Relaxed point defects in CuZnSiLiS4 (P-421m)

Each is one defect in a periodic cell, named by the atoms that it adds and removes. Nearby atoms may have rearranged, and its site needn't be the most stable one. Unless it was free, the lattice is the bulk crystal's, which may come from another functional.

P in place of one S atom (Cu16Li16PS63Si16Zn16, charge -1), relaxed in r2SCAN:
128
Lattice="0 10.9358 -9.9668 10.9358 0 -9.9668 -10.9358 0 -9.9668" pbc="T T T"
S -1.246 9.439 -26.211
Zn 0.007 5.466 -24.903
Zn 2.742 8.212 -24.917
S -1.487 6.715 -23.615
S -3.986 9.683 -23.617
S 1.486 9.678 -23.604
Si -2.741 5.466 -22.307
Si 2.744 5.478 -22.316
Li -5.472 8.198 -22.282
Li -0.009 8.203 -22.277
Li 5.47 8.205 -22.275
Si -8.202 10.927 -22.31
Si 2.739 10.935 -22.325
Li 0.031 2.765 -22.155
S -3.984 6.718 -21.182
S 1.497 6.729 -21.215
S -6.953 9.687 -21.183
S -1.499 9.703 -21.181
S 3.974 9.703 -21.178
S -1.505 4.273 -21.148
Cu -0.008 0.026 -19.917
Cu -2.704 2.725 -19.917
Cu 2.716 2.778 -19.88
Cu 0.045 5.451 -19.872
Cu -2.74 8.211 -19.933
Cu 2.733 8.196 -19.939
Cu -5.459 10.929 -19.932
S -4.234 3.968 -18.689
P 1.337 4.067 -18.696
S -6.703 6.966 -18.678
S -1.241 6.995 -18.691
S 4.233 6.965 -18.686
S -9.7 9.434 -18.689
S -4.231 9.438 -18.679
S 1.247 9.446 -18.683
S 6.71 9.441 -18.687
S -1.259 1.472 -18.649
Si 0.059 2.791 -17.627
Li -2.688 5.44 -17.605
Si 5.47 8.201 -17.554
Li 8.199 10.932 -17.58
Li 2.771 5.505 -17.501
Si -5.465 8.203 -17.537
Si -0.003 8.212 -17.547
S -4.203 6.95 -16.256
S 6.717 6.952 -16.251
S 4.22 9.449 -16.255
S -6.72 9.465 -16.261
S -4.229 1.485 -16.242
S 1.227 1.46 -16.245
S -6.714 3.983 -16.249
S -1.272 3.959 -16.249
S 4.248 3.965 -16.234
S -9.685 6.955 -16.246
S 1.231 6.982 -16.23
S -1.253 9.472 -16.25
Zn 0.015 0.005 -14.955
Zn 5.47 0.005 -14.95
Zn -2.725 2.749 -14.956
Zn 2.706 2.712 -14.997
Zn -0.021 5.433 -14.997
Zn -8.201 2.743 -14.933
Zn 8.212 2.729 -14.933
Zn -5.458 5.472 -14.949
Zn 5.475 5.453 -14.949
Zn -2.723 8.203 -14.948
Zn 2.725 8.208 -14.95
Zn 8.204 8.195 -14.947
Zn 5.462 10.934 -14.949
S -1.489 1.244 -13.652
S 3.981 1.25 -13.653
S 1.49 4.222 -13.669
S -6.944 6.725 -13.663
S -1.482 6.712 -13.653
S 3.984 6.715 -13.658
S -6.955 1.246 -13.648
S -9.453 4.218 -13.636
S -3.991 4.22 -13.638
S 6.952 4.214 -13.646
S -3.974 9.695 -13.65
S 1.482 9.683 -13.646
Si -2.731 0.003 -12.359
Si -2.735 5.473 -12.358
Si 2.729 5.462 -12.368
Si 8.212 0.009 -12.348
Li -5.465 2.724 -12.311
Li 0.005 2.739 -12.328
Li 5.465 2.732 -12.31
Li -0.002 8.197 -12.31
S -6.941 4.232 -11.251
S -9.397 1.226 -11.184
S -3.967 1.234 -11.213
S 1.497 1.239 -11.222
S 6.971 1.246 -11.217
S -1.495 4.232 -11.222
S 3.969 4.234 -11.22
S -3.969 6.709 -11.212
S 1.5 6.702 -11.219
S -1.488 9.703 -11.218
Cu 0.006 0 -9.966
Cu 5.475 0.005 -9.969
Cu -2.733 2.74 -9.967
Cu 2.734 2.735 -9.971
Cu -5.475 5.465 -9.972
Cu 0.001 5.466 -9.97
Cu 5.466 5.468 -9.964
Cu -2.727 8.208 -9.97
Cu 2.735 8.2 -9.965
S -6.674 1.493 -8.724
S -1.232 1.501 -8.722
S 4.229 1.497 -8.721
S -4.223 3.979 -8.717
S 1.24 3.972 -8.718
S -1.237 6.962 -8.721
Li -8.23 0.046 -7.639
Li -2.731 0.003 -7.637
Li 2.736 0.004 -7.627
Si -5.456 2.73 -7.58
Si 0.002 2.735 -7.576
Si 5.47 2.734 -7.581
Li -2.731 5.469 -7.628
Li 2.736 5.47 -7.627
Si 0.002 8.202 -7.581
S -4.197 1.479 -6.28
S 1.249 1.489 -6.275
S -1.245 3.983 -6.28
Zn -0.005 0.005 -4.964
S -1.459 1.275 -3.649

P in place of one S atom (Cu16Li16PS63Si16Zn16, charge +1), relaxed in r2SCAN:
128
Lattice="0 10.9358 -9.9668 10.9358 0 -9.9668 -10.9358 0 -9.9668" pbc="T T T"
S -1.255 9.446 -26.215
Zn 2.725 8.198 -24.914
Zn -0.012 10.918 -24.891
Zn 5.462 10.934 -24.913
S -1.494 6.719 -23.606
S -3.994 9.679 -23.609
S 1.483 9.681 -23.605
Si -2.753 5.489 -22.319
Si 2.732 5.468 -22.326
Li -5.481 8.192 -22.29
Li -0.009 8.211 -22.283
Li 5.464 8.199 -22.275
Si -8.183 10.921 -22.315
Si -2.743 10.929 -22.32
Si 2.732 10.935 -22.32
Li 0.004 2.741 -22.206
S -3.996 6.714 -21.177
S 1.489 6.72 -21.208
S -6.958 9.676 -21.176
S -1.503 9.697 -21.174
S 3.972 9.703 -21.18
S -1.53 4.251 -21.118
Cu -2.758 8.216 -19.946
Cu 2.726 8.204 -19.949
Cu 8.199 8.2 -19.93
Cu -5.456 10.913 -19.944
Cu -0.002 10.934 -19.933
Cu 5.466 10.933 -19.93
Cu 10.895 10.913 -19.917
Cu 2.71 2.741 -19.839
Cu 0.001 5.441 -19.845
P 1.216 3.954 -18.817
S -1.231 1.505 -18.723
S -4.24 3.968 -18.676
S -6.708 6.961 -18.676
S -1.267 6.994 -18.692
S 4.247 6.981 -18.72
S -9.701 9.428 -18.674
S -4.235 9.435 -18.668
S 1.235 9.434 -18.69
S 6.712 9.447 -18.683
Li -2.733 5.459 -17.586
Li 2.796 5.518 -17.615
Si 5.47 8.205 -17.552
Li -2.734 10.934 -17.587
Li 2.73 10.93 -17.597
Si -0.007 2.731 -17.516
Si -5.474 8.196 -17.53
Si 0.001 8.208 -17.542
S 4.207 3.976 -16.261
S 1.244 6.937 -16.263
S 6.71 6.949 -16.252
S 4.214 9.445 -16.254
S -4.224 1.479 -16.247
S 1.229 1.464 -16.222
S -6.726 3.972 -16.242
S -1.273 3.966 -16.226
S -9.697 6.942 -16.24
S -4.22 6.948 -16.241
S -6.723 9.449 -16.244
S -1.244 9.449 -16.243
Zn 5.459 5.462 -14.953
Zn 2.727 8.193 -14.955
Zn 8.19 8.202 -14.951
Zn 5.465 10.926 -14.953
Zn -2.752 2.725 -14.925
Zn 2.724 2.726 -14.944
Zn 8.207 2.736 -14.944
Zn -5.472 5.459 -14.945
Zn -0.009 5.457 -14.948
Zn 10.928 5.457 -14.942
Zn -2.732 8.195 -14.944
S -6.958 6.713 -13.654
S 3.974 6.71 -13.65
S -6.952 1.242 -13.638
S -1.496 1.242 -13.634
S 3.979 1.25 -13.647
S -9.465 4.207 -13.632
S -3.99 4.219 -13.637
S 1.481 4.216 -13.646
S 6.951 4.22 -13.638
S -1.483 6.712 -13.646
S -3.98 9.689 -13.65
S 1.488 9.686 -13.636
Si 8.204 0.002 -12.364
Si -2.735 5.466 -12.352
Si 2.728 5.463 -12.352
Li -5.46 2.727 -12.314
Li -0.004 2.732 -12.306
Li 5.454 2.735 -12.309
Li 0 8.189 -12.309
S -3.975 1.234 -11.205
S 1.492 1.237 -11.212
S 6.951 1.234 -11.225
S -6.952 4.226 -11.24
S -1.498 4.228 -11.21
S 3.966 4.228 -11.209
S -3.968 6.708 -11.213
S 1.492 6.701 -11.208
S -1.501 9.686 -11.225
S -9.423 1.209 -11.147
Cu -2.734 2.733 -9.967
Cu 2.73 2.731 -9.964
Cu 8.18 2.695 -9.953
Cu -5.465 5.46 -9.98
Cu -0.004 5.463 -9.962
Cu 5.458 5.462 -9.958
Cu 2.728 8.19 -9.959
S -6.676 1.468 -8.723
S -1.241 1.492 -8.715
S 4.225 1.491 -8.715
S -4.234 3.969 -8.722
S 1.237 3.97 -8.714
S -1.244 6.959 -8.715
Li -8.217 0.006 -7.615
Li 8.205 0.004 -7.632
Si -5.46 2.734 -7.574
Si -0.002 2.73 -7.576
Si 5.457 2.728 -7.569
Li -2.74 5.464 -7.628
Li 2.73 5.464 -7.62
Si -0.007 8.191 -7.568
S -4.219 1.488 -6.275
S 1.247 1.479 -6.283
S -1.253 3.979 -6.286
Zn 0.003 0.002 -4.976
Zn 2.724 2.728 -4.973
S -1.471 1.263 -3.665

P in place of one S atom (Cu16Li16PS63Si16Zn16, atomic moments summing to 0.7 μB), relaxed in r2SCAN:
128
Lattice="0 10.9358 -9.9668 10.9358 0 -9.9668 -10.9358 0 -9.9668" pbc="T T T"
S -1.25 9.44 -26.214
Zn -0.003 10.924 -24.904
S -1.489 6.717 -23.61
S -3.989 9.681 -23.614
S 1.487 9.679 -23.61
Si -2.745 5.48 -22.312
Si 2.738 5.472 -22.321
Li -5.476 8.195 -22.286
Li -0.007 8.21 -22.282
Li 5.467 8.201 -22.276
Si -8.19 10.927 -22.311
Li 0.01 2.746 -22.2
S -3.989 6.713 -21.179
S 1.497 6.724 -21.206
S -6.958 9.682 -21.179
S -1.499 9.701 -21.184
S 3.974 9.702 -21.184
S -1.514 4.255 -21.139
Cu -2.755 8.22 -19.948
Cu 2.732 8.206 -19.943
Cu -5.45 10.913 -19.945
Cu 0 10.935 -19.932
Cu 5.467 10.934 -19.929
Cu 10.916 10.924 -19.922
Cu 2.733 2.743 -19.846
Cu 0.004 5.458 -19.843
P 1.241 3.973 -18.805
S -1.262 1.471 -18.688
S -4.238 3.969 -18.681
S -6.706 6.962 -18.679
S -1.266 7.003 -18.688
S 4.243 6.976 -18.707
S -9.698 9.429 -18.681
S -4.231 9.436 -18.673
S 1.24 9.439 -18.687
S 6.71 9.442 -18.682
Si -0.006 2.725 -17.562
Li -2.717 5.449 -17.594
Li 2.776 5.503 -17.61
Li 8.194 10.926 -17.581
Si -5.469 8.197 -17.537
Si 0.001 8.21 -17.543
Si 5.47 8.203 -17.549
S 4.216 3.974 -16.255
S 1.243 6.946 -16.254
S 4.214 9.447 -16.253
S -6.72 9.453 -16.251
S -4.228 1.481 -16.246
S 1.227 1.463 -16.235
S -6.723 3.978 -16.247
S -1.268 3.961 -16.239
S -9.69 6.945 -16.246
S -4.214 6.947 -16.247
S 6.714 6.947 -16.25
S -1.244 9.456 -16.243
Zn 2.717 2.719 -14.96
Zn -0.014 5.449 -14.959
Zn -8.204 8.202 -14.951
Zn 2.726 8.196 -14.951
Zn 5.465 -0.001 -14.948
Zn -8.205 2.733 -14.94
Zn -2.742 2.731 -14.942
Zn 8.213 2.735 -14.938
Zn -5.467 5.463 -14.95
Zn 5.463 5.458 -14.949
Zn 10.935 5.462 -14.943
Zn -2.73 8.197 -14.946
Zn 8.197 8.198 -14.947
Zn 5.464 10.929 -14.95
S 3.98 1.249 -13.651
S 1.482 4.215 -13.653
S -6.953 6.716 -13.658
S 3.977 6.71 -13.652
S -3.979 9.688 -13.652
S -6.951 1.245 -13.642
S -1.49 1.245 -13.647
S -9.456 4.214 -13.636
S -3.988 4.22 -13.643
S 6.953 4.217 -13.64
S -1.483 6.713 -13.649
S 1.485 9.686 -13.638
Si -2.736 -0.001 -12.357
Si 2.733 -0.001 -12.354
Si 8.205 0.001 -12.354
Si -2.734 5.467 -12.352
Si 2.727 5.461 -12.354
Li -5.457 2.727 -12.315
Li -0.002 2.732 -12.309
Li 5.46 2.731 -12.306
Li -0.001 8.193 -12.305
S -9.415 1.224 -11.17
S -3.969 1.235 -11.214
S 1.494 1.236 -11.215
S 6.958 1.234 -11.22
S -6.944 4.232 -11.241
S -1.498 4.229 -11.215
S 3.967 4.228 -11.214
S -3.968 6.709 -11.216
S 1.494 6.7 -11.212
S -1.498 9.692 -11.221
Cu -2.732 2.733 -9.966
Cu 2.731 2.731 -9.966
Cu 8.191 2.713 -9.957
Cu -5.462 5.464 -9.974
Cu -0.002 5.463 -9.964
Cu 5.46 5.463 -9.96
Cu -2.733 8.201 -9.963
Cu 2.732 8.193 -9.961
S -6.665 1.467 -8.718
S -1.238 1.493 -8.718
S 4.226 1.493 -8.719
S -4.227 3.972 -8.72
S 1.238 3.968 -8.718
S -1.24 6.959 -8.719
Li -8.22 0.015 -7.626
Li -2.732 -0.001 -7.627
Li 2.733 -0.001 -7.631
Si -5.455 2.733 -7.575
Si 0.001 2.731 -7.58
Si 5.461 2.73 -7.578
Li -2.734 5.466 -7.63
Li 2.732 5.464 -7.629
Si -0.002 8.194 -7.577
S -4.209 1.487 -6.274
S 1.25 1.483 -6.281
S -1.248 3.981 -6.285
Zn 0.002 0.005 -4.97
S -1.47 1.262 -3.662
